Relaxed structures from a DFT study of O at the asymmetric 82° grain boundary (-1 3 -2)/(-1 0 1) in C54 TiSi2

They can include metastable forms and reference structures, such as a clean host or a free molecule. Learned potentials proposed many of the starting structures, and made any amorphous part.

A form of the boundary (O8Si120Ti60), relaxed in r2SCAN:
188
Lattice="8.2465 0 0 0.0123 9.7648 0.0033 2.1859 1.4036 32.2155" pbc="T T T"
Si 5.521 6.379 0.491
Ti 8.26 6.398 0.515
Si 3.461 8.822 0.498
Ti 6.194 8.831 0.529
Si 2.74 6.411 0.555
Si 0.683 8.854 0.553
Si 3.458 2.071 1.507
Ti 6.206 2.098 1.547
Si 1.398 4.521 1.532
Si 0.696 2.095 1.577
Ti 4.136 4.535 1.568
Si 6.871 4.554 1.571
Si 7.591 0.21 2.542
Ti 2.083 0.221 2.626
Si 4.805 0.244 2.596
Si 1.408 7.531 2.56
Ti 4.137 7.545 2.601
Si 6.87 7.563 2.622
Ti 2.118 3.244 3.61
Si 4.855 3.227 3.62
Si 7.605 3.243 3.556
Si 5.524 5.652 3.613
Si 2.727 5.721 3.683
Ti 8.262 5.714 3.713
Si 3.508 1.362 4.623
Si 5.465 8.74 4.631
Ti 8.278 8.723 4.625
Si 0.695 1.422 4.673
Ti 6.236 1.393 4.65
Si 2.726 8.723 4.778
Si 3.633 4.295 5.491
Si 6.721 6.959 5.549
Si 0.676 4.255 5.622
Si 1.427 6.747 5.705
Ti 6.264 4.437 5.809
Ti 4.116 6.833 5.894
Si 7.669 2.453 6.725
Ti 4.146 9.843 6.729
Si 1.508 9.884 6.677
Ti 2.196 2.555 6.762
Si 6.743 9.942 6.758
Si 4.856 2.533 6.869
Si 8.168 8.161 7.258
Si 2.24 5.102 7.404
O 4.172 8.047 7.676
O 6.595 5.309 7.905
Si 4.884 5.502 8.041
Ti 6.015 8.355 8.747
Si 2.643 0.993 8.783
Ti 8.272 1.086 8.796
Si 3.621 3.501 8.83
Ti 6.419 3.523 8.825
Ti 8.386 6.022 8.82
Si 5.592 1.099 8.855
Si 0.818 3.56 8.909
Si 3.079 8.447 8.892
O 1.954 7.264 8.999
O 4.893 6.456 9.446
Ti 4.119 9.746 10.832
Si 6.98 9.667 10.833
Si 7.648 2.338 10.927
Ti 2.216 2.435 10.858
Si 4.972 2.411 10.897
Si 1.439 4.836 10.945
Ti 4.251 4.864 10.899
Si 7.497 7.263 10.877
Si 1.328 9.788 10.886
Si 7.033 4.789 10.959
Ti 2.012 7.288 10.97
Si 4.812 7.356 11.025
Si 3.478 1.222 12.977
Ti 6.274 1.226 12.961
Si 9.056 1.232 12.99
Si 2.87 3.675 12.993
Si 5.535 3.669 13.008
Ti 8.322 3.673 12.982
Si 3.445 6.098 12.999
Ti 6.22 6.134 12.956
Si 9.004 6.113 13.038
Si 2.838 8.563 12.998
Ti 8.29 8.554 12.957
Si 5.539 8.594 13.052
Si 1.404 2.513 15.072
Ti 4.184 2.512 15.063
Si 6.972 2.499 15.068
Ti 2.132 4.95 15.075
Si 7.585 4.938 15.071
Si 4.908 4.95 15.073
Si 1.409 7.395 15.081
Ti 4.188 7.398 15.06
Si 6.975 7.38 15.065
Ti 2.14 9.843 15.067
Si 4.91 9.841 15.077
Si 7.607 9.822 15.063
Si 5.534 1.339 17.138
Ti 8.304 1.336 17.148
Si 9.036 3.784 17.134
Si 2.86 6.241 17.145
Si 5.537 6.229 17.142
Ti 8.313 6.23 17.141
Si 3.473 8.681 17.147
Si 9.04 8.667 17.144
Si 2.838 1.357 17.152
Si 3.47 3.8 17.15
Ti 6.257 3.781 17.155
Ti 6.26 8.668 17.152
Si 4.906 2.585 19.163
Si 7.607 2.616 19.217
Si 1.441 5.067 19.177
Si 6.999 5.082 19.216
Ti 2.123 7.507 19.233
Si 4.91 7.511 19.207
Si 7.575 7.504 19.222
Si 1.389 9.947 19.225
Si 6.967 9.958 19.238
Ti 2.154 2.625 19.258
Ti 4.225 5.045 19.259
Ti 4.171 9.954 19.254
Si 5.632 3.823 21.191
Ti 8.433 3.892 21.245
Si 9.116 1.391 21.329
Si 2.947 3.916 21.338
Ti 6.194 6.315 21.317
Si 9.006 6.344 21.27
Si 3.412 6.39 21.256
Si 2.797 8.841 21.288
Si 5.473 8.768 21.318
Ti 6.326 1.433 21.383
Si 3.465 1.513 21.382
Ti 8.229 8.744 21.357
O 5.552 4.724 22.769
O 8.491 3.915 23.216
Si 7.366 2.732 23.323
Si 9.627 7.62 23.306
Ti 2.059 5.157 23.396
Ti 4.026 7.656 23.39
Si 6.824 7.678 23.385
Ti 2.173 10.093 23.419
Si 4.853 10.081 23.36
Si 7.802 10.187 23.432
Ti 4.43 2.824 23.468
Si 5.561 5.677 24.174
O 3.85 5.871 24.31
O 6.273 3.132 24.54
Si 8.204 6.077 24.811
Si 2.276 3.019 24.958
Si 5.589 8.646 25.346
Si 3.702 1.237 25.457
Ti 6.299 1.336 25.486
Si 8.937 1.296 25.538
Ti 8.248 8.624 25.453
Si 2.776 8.726 25.49
Ti 6.328 4.346 26.321
Ti 4.181 6.743 26.406
Si 9.018 4.433 26.51
Si 9.768 6.924 26.593
Si 3.723 4.22 26.666
Si 6.812 6.884 26.724
Si 7.719 2.456 27.437
Si 9.749 9.757 27.542
Si 4.98 2.44 27.584
Ti 2.167 2.456 27.59
Ti 4.209 9.786 27.565
Si 6.936 9.817 27.592
Ti 2.183 5.465 28.502
Si 7.718 5.459 28.532
Si 4.921 5.527 28.602
Ti 8.326 7.935 28.605
Si 5.59 7.952 28.595
Si 2.84 7.936 28.659
Si 3.575 3.616 29.593
Ti 6.308 3.634 29.614
Si 5.639 10.935 29.619
Ti 8.362 10.958 29.589
Si 9.036 3.648 29.655
Si 2.854 10.969 29.673
Si 3.574 6.625 30.644
Ti 6.309 6.644 30.647
Si 9.749 9.085 30.638
Si 9.046 6.658 30.683
Ti 4.239 9.082 30.668
Si 6.987 9.108 30.708
Ti 4.251 2.348 31.686
Si 9.762 2.326 31.662
Si 6.984 2.357 31.717
Ti 2.185 4.781 31.7
Si 4.923 4.801 31.724
Si 7.705 4.768 31.66

A form of the boundary (O8Si120Ti60), relaxed in r2SCAN:
188
Lattice="8.2465 0 -0.0016 0.0123 9.7648 0.0045 1.9565 1.0516 32.375" pbc="T T T"
Si 5.52 6.386 0.495
Ti 8.261 6.403 0.521
Si 3.463 8.826 0.503
Ti 6.193 8.836 0.537
Si 2.742 6.412 0.552
Si 0.684 8.858 0.552
Si 3.453 2.069 1.516
Ti 6.2 2.092 1.55
Si 1.4 4.521 1.519
Si 0.693 2.1 1.578
Ti 4.136 4.527 1.553
Si 6.87 4.546 1.571
Si 1.416 7.545 2.55
Ti 2.074 0.224 2.637
Si 7.593 0.22 2.566
Si 4.801 0.25 2.614
Ti 4.149 7.553 2.605
Si 6.877 7.575 2.628
Ti 2.102 3.245 3.604
Si 4.84 3.249 3.64
Si 7.609 3.233 3.575
Si 2.744 5.701 3.631
Si 5.538 5.653 3.586
Ti 8.278 5.697 3.654
Si 3.487 1.4 4.642
Si 5.527 8.723 4.635
Si 0.679 1.447 4.738
Ti 6.218 1.412 4.684
Ti 8.285 8.714 4.659
Si 2.747 8.739 4.785
Si 3.514 4.305 5.535
Si 6.815 6.833 5.529
Si 1.491 6.776 5.628
Si 0.749 4.347 5.665
Ti 6.248 4.388 5.714
Ti 4.178 6.87 5.909
Si 1.549 9.906 6.713
Ti 4.185 9.882 6.719
Si 7.638 2.537 6.828
Si 6.837 9.971 6.785
Ti 2.111 2.581 6.859
Si 4.777 2.607 6.933
Si 8.284 8.175 7.307
O 4.361 8.128 7.63
Ti 2.243 5.524 7.714
O 4.127 5.807 7.671
Si 7.162 5.828 7.784
O 8.646 5.277 8.435
Si 2.699 0.961 8.827
Ti 6.17 8.282 8.769
Si 5.526 1.004 8.891
Ti 8.24 1.074 8.878
Si 3.433 3.45 8.917
O 2.204 7.186 8.898
Si 3.306 8.397 8.911
Ti 6.132 3.41 8.959
Si 5.177 5.761 8.985
Si 8.631 3.692 9.219
Ti 1.998 2.267 10.913
Ti 2.039 7.13 10.915
Si 4.806 7.141 10.929
Si 7.512 7.085 10.928
Si 6.927 9.51 10.921
Ti 4.052 9.582 10.926
Si 4.803 2.243 10.967
Si 7.442 2.171 11.048
Si 6.898 4.61 11.032
Ti 4.101 4.667 11.025
Si 1.25 9.587 10.976
Si 1.395 4.694 11.214
Ti 6.135 1.043 13.049
Ti 6.136 5.953 13.029
Si 5.423 8.395 13.05
Ti 8.187 8.392 13.045
Si 3.342 1.046 13.061
Si 8.939 1.061 13.065
Si 2.75 3.482 13.076
Si 5.402 3.495 13.088
Ti 8.196 3.507 13.093
Si 3.364 5.938 13.09
Si 8.851 5.971 13.133
Si 2.726 8.377 13.057
Si 6.846 2.326 15.149
Ti 2.013 4.776 15.146
Si 4.797 4.776 15.148
Ti 4.079 7.23 15.137
Si 6.856 7.217 15.134
Ti 2.027 9.667 15.135
Si 4.808 9.665 15.143
Si 7.489 9.659 15.143
Si 1.288 2.335 15.163
Ti 4.068 2.338 15.152
Si 7.463 4.773 15.165
Si 1.309 7.228 15.165
Si 2.72 1.172 17.232
Si 5.401 1.166 17.231
Ti 8.182 1.164 17.24
Si 3.353 3.614 17.241
Ti 6.13 3.601 17.238
Si 8.9 3.604 17.21
Si 2.746 6.059 17.21
Si 5.412 6.056 17.227
Ti 8.196 6.055 17.229
Si 3.363 8.506 17.226
Ti 6.141 8.494 17.223
Si 8.921 8.496 17.212
Si 1.358 4.861 19.242
Ti 2.022 2.439 19.33
Si 4.786 2.437 19.325
Si 7.483 2.455 19.318
Ti 4.073 4.878 19.346
Si 6.845 4.893 19.285
Ti 2.013 7.324 19.282
Si 4.807 7.336 19.287
Si 7.459 7.35 19.299
Si 1.27 9.77 19.31
Ti 4.074 9.788 19.326
Si 6.867 9.785 19.314
Si 8.814 6.137 21.161
Si 3.311 6.221 21.343
Si 2.767 8.66 21.327
Ti 6.157 1.249 21.449
Si 8.959 1.244 21.398
Si 2.697 3.746 21.446
Si 5.403 3.691 21.446
Ti 6.108 6.164 21.35
Si 5.406 8.588 21.408
Si 3.282 1.321 21.454
Ti 8.17 3.701 21.46
Ti 8.211 8.564 21.462
Si 1.578 7.139 23.156
Si 5.032 5.07 23.39
Ti 4.077 7.422 23.416
Si 6.903 2.434 23.464
O 8.005 3.645 23.477
Si 6.777 7.381 23.458
Ti 1.969 9.757 23.497
Si 4.683 9.827 23.483
Si 7.51 9.87 23.548
Ti 4.039 2.549 23.606
O 1.563 5.554 23.94
Si 3.047 5.004 24.591
O 5.848 2.703 24.745
O 6.083 5.024 24.704
Ti 7.966 5.307 24.661
Si 1.925 2.656 25.068
Si 5.432 8.224 25.442
Ti 8.098 8.25 25.516
Si 2.571 8.294 25.547
Si 3.372 0.86 25.59
Ti 6.024 0.949 25.656
Si 8.661 0.925 25.662
Ti 6.031 3.962 26.466
Si 8.718 4.056 26.747
Ti 3.961 6.444 26.661
Si 9.46 6.484 26.71
Si 3.394 3.998 26.846
Si 6.695 6.526 26.84
Si 7.462 2.092 27.59
Si 9.53 9.384 27.637
Ti 1.924 2.118 27.716
Si 4.682 2.109 27.74
Ti 3.991 9.42 27.691
Si 6.722 9.432 27.733
Ti 1.931 5.135 28.721
Si 7.465 5.13 28.744
Si 5.37 7.583 28.735
Si 4.671 5.179 28.789
Si 2.6 7.599 28.8
Ti 8.107 7.586 28.771
Si 3.332 3.257 29.747
Ti 8.135 10.608 29.738
Ti 6.06 3.278 29.77
Si 8.793 3.287 29.825
Si 2.616 10.612 29.809
Si 5.408 10.581 29.761
Si 3.339 6.285 30.803
Ti 6.074 6.304 30.822
Ti 4.009 8.739 30.825
Si 9.516 8.732 30.797
Si 8.809 6.311 30.856
Si 6.756 8.763 30.859
Ti 4.017 1.995 31.838
Si 9.525 1.973 31.822
Si 7.467 4.419 31.823
Si 6.746 2.005 31.872
Ti 1.948 4.428 31.854
Si 4.689 4.446 31.88

A form of the boundary (O8Si120Ti60), relaxed in r2SCAN:
188
Lattice="8.2465 0 -0.0002 0.0123 9.7648 0.0099 2.0909 1.1765 32.2757" pbc="T T T"
Si 2.737 6.416 0.546
Si 5.527 6.385 0.499
Ti 8.262 6.402 0.521
Si 3.459 8.829 0.498
Ti 6.193 8.835 0.545
Si 0.684 8.861 0.558
Si 3.449 2.074 1.515
Si 1.394 4.521 1.521
Ti 4.134 4.532 1.546
Si 0.693 2.098 1.577
Ti 6.201 2.088 1.557
Si 6.875 4.543 1.574
Ti 2.074 0.223 2.627
Si 7.606 0.209 2.583
Si 4.797 0.25 2.61
Si 1.415 7.54 2.556
Ti 4.157 7.557 2.583
Si 6.883 7.574 2.638
Ti 2.088 3.244 3.606
Si 7.618 3.224 3.576
Si 4.828 3.258 3.627
Si 2.755 5.702 3.633
Si 5.527 5.675 3.593
Ti 8.277 5.697 3.685
Si 3.472 1.406 4.63
Si 5.52 8.704 4.634
Si 0.681 1.41 4.721
Ti 6.2 1.414 4.67
Ti 8.299 8.67 4.712
Si 2.752 8.762 4.773
Si 3.517 4.29 5.539
Si 1.582 6.739 5.551
Si 6.766 6.835 5.609
Si 0.723 4.345 5.702
Ti 6.241 4.361 5.658
Ti 4.139 6.871 5.895
Si 1.49 9.855 6.731
Ti 4.18 9.912 6.706
Si 6.876 9.955 6.729
Si 7.614 2.487 6.769
Ti 2.094 2.595 6.876
Si 4.802 2.626 6.925
Si 8.257 8.089 7.448
O 4.065 5.837 7.641
O 4.396 8.164 7.601
Si 7.143 5.518 7.754
Ti 2.154 5.537 7.914
O 8.549 6.391 7.989
Si 2.719 0.992 8.805
Ti 8.271 1.027 8.83
Ti 6.095 8.404 8.757
Si 5.574 1.09 8.856
Si 3.508 3.48 8.909
Ti 6.23 3.493 8.904
Si 0.591 3.57 8.918
Si 5.155 5.825 8.929
O 2.3 7.277 8.924
Si 3.383 8.481 8.912
Ti 2.087 2.291 10.899
Si 4.875 2.317 10.931
Si 7.554 2.287 10.938
Si 1.437 4.734 10.925
Si 7.543 7.146 10.899
Ti 2.095 7.177 10.91
Si 4.864 7.193 10.924
Si 1.322 9.637 10.95
Si 6.984 9.586 10.891
Ti 4.146 9.657 10.907
Ti 4.137 4.73 10.985
Si 6.912 4.719 10.984
Si 3.409 1.127 13.021
Ti 6.209 1.124 13.003
Si 9.004 1.132 13.013
Si 2.804 3.569 13.018
Si 5.481 3.574 13.039
Ti 8.271 3.584 13.007
Si 3.415 6.011 13.047
Ti 6.198 6.029 13.002
Si 8.959 6.024 13.02
Si 2.801 8.457 13.019
Si 5.493 8.469 13.021
Ti 8.255 8.454 12.996
Si 1.357 2.411 15.109
Ti 4.137 2.409 15.103
Si 6.915 2.401 15.093
Ti 2.077 4.849 15.094
Si 4.86 4.848 15.099
Si 7.537 4.841 15.101
Si 1.367 7.294 15.099
Ti 4.146 7.3 15.096
Si 6.929 7.286 15.089
Ti 2.089 9.738 15.096
Si 4.87 9.737 15.1
Si 7.558 9.73 15.091
Si 2.791 1.244 17.184
Si 5.479 1.237 17.174
Ti 8.26 1.236 17.179
Si 3.42 3.688 17.185
Ti 6.203 3.674 17.178
Si 8.982 3.68 17.175
Si 2.812 6.132 17.173
Si 5.489 6.126 17.175
Ti 8.271 6.125 17.18
Si 3.434 8.573 17.181
Ti 6.212 8.565 17.172
Si 8.992 8.563 17.166
Si 6.934 4.963 19.228
Si 4.868 7.4 19.236
Ti 2.094 2.52 19.278
Si 4.856 2.505 19.253
Si 7.548 2.517 19.255
Si 1.39 4.95 19.254
Ti 4.151 4.944 19.272
Ti 2.078 7.39 19.268
Si 7.545 7.405 19.256
Si 1.344 9.841 19.262
Ti 4.14 9.85 19.272
Si 6.94 9.847 19.253
Si 9.027 1.337 21.324
Ti 6.212 6.243 21.29
Si 8.912 6.24 21.35
Si 3.436 6.255 21.291
Si 2.795 8.687 21.337
Si 5.474 8.657 21.343
Ti 6.203 1.317 21.368
Si 3.365 1.388 21.383
Si 2.806 3.828 21.376
Si 5.485 3.781 21.351
Ti 8.254 3.797 21.364
Ti 8.262 8.683 21.376
Si 5.194 5.149 23.346
Si 6.966 2.493 23.363
O 8.049 3.697 23.35
Si 9.758 7.404 23.357
Ti 4.119 7.481 23.37
Si 6.841 7.494 23.366
Ti 2.078 9.946 23.444
Si 4.775 9.884 23.419
Ti 4.254 2.57 23.517
Si 7.63 9.982 23.469
O 1.8 4.583 24.286
Ti 8.195 5.437 24.361
Si 3.206 5.456 24.521
O 6.284 5.137 24.634
O 5.953 2.81 24.673
Si 2.092 2.885 24.826
Si 5.547 8.348 25.349
Ti 8.255 8.379 25.398
Si 3.473 1.019 25.545
Si 8.859 1.119 25.544
Si 2.735 8.487 25.506
Ti 6.169 1.062 25.569
Ti 6.21 4.103 26.38
Ti 4.108 6.612 26.616
Si 9.626 6.629 26.573
Si 3.583 4.139 26.665
Si 8.767 4.235 26.724
Si 6.832 6.684 26.736
Si 7.597 2.212 27.501
Ti 2.05 2.304 27.562
Si 4.829 2.269 27.641
Ti 4.149 9.56 27.605
Si 6.877 9.568 27.645
Si 9.668 9.563 27.554
Ti 2.072 5.277 28.59
Si 7.594 5.271 28.641
Si 5.521 7.715 28.648
Si 4.822 5.299 28.682
Si 2.731 7.749 28.698
Ti 8.261 7.73 28.669
Si 3.466 3.4 29.637
Ti 8.275 10.751 29.648
Ti 6.192 3.417 29.692
Si 8.934 3.434 29.719
Si 5.552 10.724 29.665
Si 2.743 10.765 29.692
Si 3.474 6.431 30.701
Ti 6.215 6.442 30.728
Ti 4.148 8.886 30.718
Si 9.656 8.876 30.698
Si 8.955 6.453 30.753
Si 6.9 8.9 30.759
Ti 4.156 2.139 31.73
Si 9.665 2.113 31.716
Si 7.612 4.558 31.728
Si 6.89 2.145 31.777
Ti 2.087 4.572 31.754
Si 4.822 4.589 31.775

A form of the boundary (O8Si120Ti60), relaxed in r2SCAN:
188
Lattice="8.2465 0 -0.0016 0.0123 9.7648 0.0073 2.0213 1.2112 32.3375" pbc="T T T"
Si 2.742 6.409 0.547
Si 5.524 6.384 0.49
Ti 8.264 6.398 0.522
Si 3.463 8.823 0.492
Ti 6.192 8.836 0.532
Si 0.683 8.858 0.551
Si 3.447 2.078 1.531
Si 1.399 4.513 1.535
Si 0.684 2.096 1.575
Ti 6.194 2.093 1.559
Ti 4.136 4.528 1.55
Si 6.865 4.548 1.568
Si 1.431 7.536 2.544
Ti 2.069 0.232 2.627
Si 7.594 0.211 2.576
Si 4.792 0.258 2.612
Ti 4.161 7.558 2.591
Si 6.88 7.568 2.617
Si 7.594 3.245 3.57
Ti 2.087 3.254 3.647
Si 5.543 5.65 3.557
Si 2.797 5.68 3.624
Ti 8.279 5.699 3.646
Si 4.782 3.283 3.676
Ti 6.195 1.426 4.647
Si 5.526 8.731 4.642
Si 0.659 1.426 4.703
Si 3.47 1.395 4.671
Si 2.778 8.739 4.73
Ti 8.306 8.67 4.675
Si 1.604 6.73 5.534
Si 6.748 6.825 5.566
Si 0.664 4.383 5.737
Si 3.503 4.432 5.732
Ti 6.206 4.371 5.693
Ti 4.162 6.916 5.79
Si 1.49 9.884 6.63
Si 6.832 9.918 6.649
Ti 4.176 9.808 6.75
Si 7.594 2.459 6.754
Ti 2.066 2.556 6.84
Si 4.798 2.567 6.888
Si 8.406 7.738 7.194
Si 7.513 5.454 7.611
O 4.398 7.899 7.67
Ti 1.979 5.554 7.814
O 8.138 8.49 8.658
Si 2.562 0.797 8.764
Ti 8.202 0.924 8.823
Si 5.57 1.107 8.843
Si 3.496 3.395 8.807
Ti 6.174 8.479 8.77
Ti 6.236 3.542 8.886
Si 0.605 3.593 8.903
O 3.528 5.071 8.893
O 2.183 7.205 8.94
Si 3.374 8.316 8.938
Si 6.118 6.028 9.514
Si 7.571 2.212 10.944
Ti 2.08 2.319 10.851
Si 4.842 2.378 10.897
Ti 4.087 4.822 10.923
Ti 4.081 9.701 10.878
Si 1.324 4.742 11.023
Si 7.588 7.082 11.043
Ti 1.992 7.198 10.968
Si 6.845 9.591 10.991
Si 1.323 9.683 11.003
Si 4.683 7.275 11.065
Si 6.851 4.512 11.15
Si 3.382 1.128 13.029
Ti 6.165 1.152 13.034
Si 2.759 3.569 13.024
Ti 8.235 3.573 13.044
Si 2.767 8.461 13.049
Ti 8.232 8.46 13.021
Si 8.966 1.142 13.059
Si 5.402 3.578 13.076
Si 3.369 5.997 13.073
Ti 6.14 6.034 13.054
Si 8.946 6.02 13.122
Si 5.464 8.489 13.056
Si 1.319 2.42 15.136
Ti 4.09 2.417 15.121
Si 6.88 2.417 15.13
Ti 2.053 4.855 15.127
Si 4.829 4.86 15.138
Si 7.489 4.854 15.137
Si 1.331 7.307 15.15
Ti 4.107 7.312 15.122
Si 6.898 7.299 15.127
Si 7.52 9.748 15.114
Ti 2.064 9.754 15.123
Si 4.838 9.754 15.139
Si 5.436 1.247 17.198
Ti 8.21 1.246 17.214
Si 2.754 1.252 17.223
Si 3.376 3.701 17.21
Ti 6.167 3.688 17.215
Si 8.943 3.693 17.187
Si 2.785 6.146 17.2
Si 5.445 6.14 17.199
Ti 8.221 6.145 17.21
Si 3.394 8.583 17.207
Ti 6.184 8.583 17.216
Si 8.955 8.58 17.201
Si 1.328 4.98 19.215
Ti 2.042 2.54 19.316
Si 4.81 2.511 19.281
Si 7.507 2.539 19.288
Ti 4.134 4.966 19.283
Si 6.905 5.003 19.264
Ti 2.039 7.427 19.293
Si 4.872 7.422 19.261
Si 7.515 7.432 19.313
Ti 4.109 9.848 19.303
Si 1.308 9.858 19.278
Si 6.892 9.872 19.308
Si 3.423 6.489 21.187
Si 8.951 1.317 21.334
Si 3.429 1.409 21.346
Si 5.591 3.725 21.272
Si 2.686 3.918 21.294
Si 8.95 6.258 21.314
Ti 8.282 3.802 21.369
Ti 6.187 6.178 21.414
Si 5.432 8.622 21.44
Si 2.703 8.788 21.393
Ti 6.193 1.299 21.459
Ti 8.194 8.681 21.486
Si 4.156 4.972 22.823
Si 6.9 2.685 23.399
O 8.091 3.795 23.397
O 6.746 5.929 23.444
Si 9.669 7.407 23.434
Ti 4.038 7.458 23.451
Si 6.778 7.606 23.53
Si 4.704 9.893 23.494
Ti 2.072 10.076 23.514
Ti 4.1 2.521 23.567
Si 7.712 10.203 23.573
O 2.136 2.51 23.679
Ti 8.295 5.446 24.523
O 5.876 3.101 24.667
Si 2.761 5.546 24.726
Si 1.868 3.262 25.143
Si 5.476 8.433 25.449
Ti 8.208 8.444 25.497
Ti 6.098 1.192 25.587
Si 2.68 8.541 25.583
Si 3.442 1.082 25.688
Si 8.784 1.116 25.707
Ti 6.112 4.085 26.547
Ti 4.068 6.63 26.644
Si 6.771 6.568 26.605
Si 9.61 6.617 26.6
Si 3.526 4.175 26.771
Si 8.67 4.27 26.803
Si 7.496 2.261 27.607
Si 9.615 9.574 27.634
Ti 1.968 2.33 27.662
Si 4.748 2.269 27.695
Ti 4.079 9.574 27.69
Si 6.804 9.605 27.666
Ti 1.995 5.301 28.691
Si 7.477 5.32 28.713
Si 5.492 7.717 28.661
Ti 8.187 7.747 28.69
Si 4.731 5.351 28.78
Si 2.68 7.755 28.767
Si 3.394 3.432 29.72
Ti 6.113 3.443 29.746
Si 5.482 10.742 29.725
Ti 8.205 10.768 29.71
Si 8.843 3.464 29.793
Si 2.68 10.789 29.761
Si 3.409 6.452 30.769
Ti 6.138 6.472 30.787
Si 8.875 6.487 30.802
Ti 4.08 8.907 30.778
Si 6.827 8.922 30.806
Si 9.59 8.904 30.762
Si 9.591 2.142 31.786
Ti 4.082 2.164 31.805
Si 6.811 2.178 31.845
Ti 2.01 4.602 31.814
Si 4.75 4.616 31.847
Si 7.532 4.591 31.79

The guest in the perfect crystal (OSi96Ti48), relaxed in r2SCAN:
145
Lattice="12.6842 0 0 5.9324 12.5747 0 -0.2075 6.6507 12.6045" pbc="T T T"
Si 16.573 10.181 0.045
Si 8.389 1.799 0.062
Si 6.138 6.008 0.084
Si 7.977 12.351 0.449
Si 12.48 3.977 0.458
Si 10.23 8.169 0.46
Ti 6.14 3.274 0.599
Ti 3.887 7.462 0.589
Ti 14.316 11.643 0.576
Ti 12.475 1.246 0.983
Ti 10.232 5.451 1.006
Ti 7.976 9.632 0.993
Si 3.886 4.743 1.133
Si 14.318 8.925 1.122
Si 12.068 13.117 1.124
Si 10.226 2.72 1.52
Si 7.975 6.913 1.537
Si 5.726 11.086 1.498
Si 3.887 2.115 1.634
Si 14.323 6.306 1.638
Si 12.059 10.486 1.633
Si 7.976 4.287 2.042
Si 5.722 8.489 2.037
Si 16.145 12.665 2.005
Ti 1.641 3.589 2.165
Ti 12.065 7.769 2.169
Ti 9.816 11.96 2.169
Ti 16.156 9.936 2.543
Ti 7.971 1.563 2.561
Ti 5.727 5.759 2.575
Si 12.075 5.052 2.702
Si 9.811 9.241 2.703
Si 7.581 13.439 2.678
Si 5.722 3.029 3.094
Si 3.476 7.218 3.093
Si 13.881 11.427 3.067
Si 12.077 2.443 3.189
Si 9.814 6.617 3.224
Si 7.557 10.813 3.224
Si 3.478 4.603 3.606
Si 13.897 8.788 3.597
Si 11.656 12.981 3.603
Ti 9.821 3.888 3.745
Ti 5.309 12.293 3.676
Ti 7.555 8.09 3.756
Ti 13.91 6.069 4.139
Ti 11.646 10.255 4.138
Ti 9.409 14.453 4.134
Si 15.743 13.746 4.249
Si 7.567 5.361 4.283
Si 5.29 9.584 4.302
Si 1.236 3.341 4.667
Si 11.653 7.532 4.67
Si 15.648 11.015 4.735
Si 9.408 11.731 4.676
Si 7.561 2.738 4.784
Si 5.315 6.937 4.795
Si 7.177 13.332 5.14
Si 11.659 4.915 5.174
Si 9.405 9.099 5.18
Ti 5.32 4.201 5.319
Ti 3.045 8.376 5.318
Ti 13.499 12.577 5.313
Ti 9.408 6.372 5.718
Ti 7.114 10.619 5.749
Ti 17.589 14.795 5.684
Si 3.065 5.665 5.852
Si 13.472 9.838 5.856
Si 11.252 14.044 5.85
Si 4.574 12.213 6.025
Si 9.405 3.64 6.24
Si 7.157 7.834 6.253
Si 13.49 7.223 6.367
Si 11.248 11.421 6.366
Si 9.011 15.629 6.36
Si 7.161 5.211 6.759
Si 4.878 9.272 6.798
Si 15.313 13.627 6.776
Ti 0.816 4.522 6.888
Ti 11.245 8.687 6.898
Ti 9.019 12.903 6.911
O 5.83 11.875 7.094
Ti 4.908 6.649 7.298
Ti 15.321 10.841 7.276
Ti 13.095 15.057 7.288
Si 11.247 5.959 7.427
Si 9.029 10.118 7.41
Si 6.777 14.474 7.388
Si 2.645 8.116 7.827
Si 13.092 12.324 7.821
Si 10.85 16.521 7.82
Si 9.003 7.531 7.946
Si 17.183 15.91 7.933
Si 7.083 11.529 8.163
Si 2.659 5.505 8.335
Si 13.088 9.7 8.336
Si 10.869 13.907 8.33
Ti 4.542 13.126 8.438
Ti 9 4.798 8.468
Ti 6.75 8.949 8.502
Ti 13.088 6.969 8.868
Ti 10.841 11.168 8.873
Ti 8.611 15.368 8.868
Si 6.748 6.255 9.012
Si 4.479 10.414 9.047
Si 14.936 14.646 9.007
Si 10.847 8.432 9.402
Si 6.341 16.808 9.391
Si 4.487 7.829 9.52
Si 14.932 12.014 9.51
Si 8.691 12.73 9.451
Si 12.687 16.213 9.517
Si 10.84 5.809 9.904
Si 8.597 9.998 9.938
Si 6.366 14.16 9.884
Ti 12.694 13.49 10.049
Ti 10.43 17.675 10.048
Ti 2.247 9.292 10.052
Ti 8.587 7.282 10.441
Ti 16.785 15.655 10.431
Ti 6.346 11.451 10.512
Si 2.246 6.567 10.58
Si 12.684 10.764 10.584
Si 10.443 14.956 10.589
Si 6.331 8.727 10.998
Si 4.099 12.931 10.962
Si 14.526 17.127 10.963
Si 12.686 8.141 11.092
Si 10.459 12.318 11.12
Si 8.18 16.526 11.094
Si 6.333 6.117 11.484
Si 4.075 10.306 11.509
Si 14.529 14.503 11.483
Ti 10.437 9.607 11.626
Ti 8.185 13.809 11.644
Ti 5.929 17.986 11.611
Ti 4.083 7.581 12.022
Ti 14.524 11.785 12.017
Ti 12.275 15.976 12.018
Si 10.431 6.883 12.144
Si 5.934 15.256 12.15
Si 8.195 11.08 12.182
Si 10.017 17.438 12.548
Si 1.836 9.055 12.552
Si 12.281 13.258 12.553
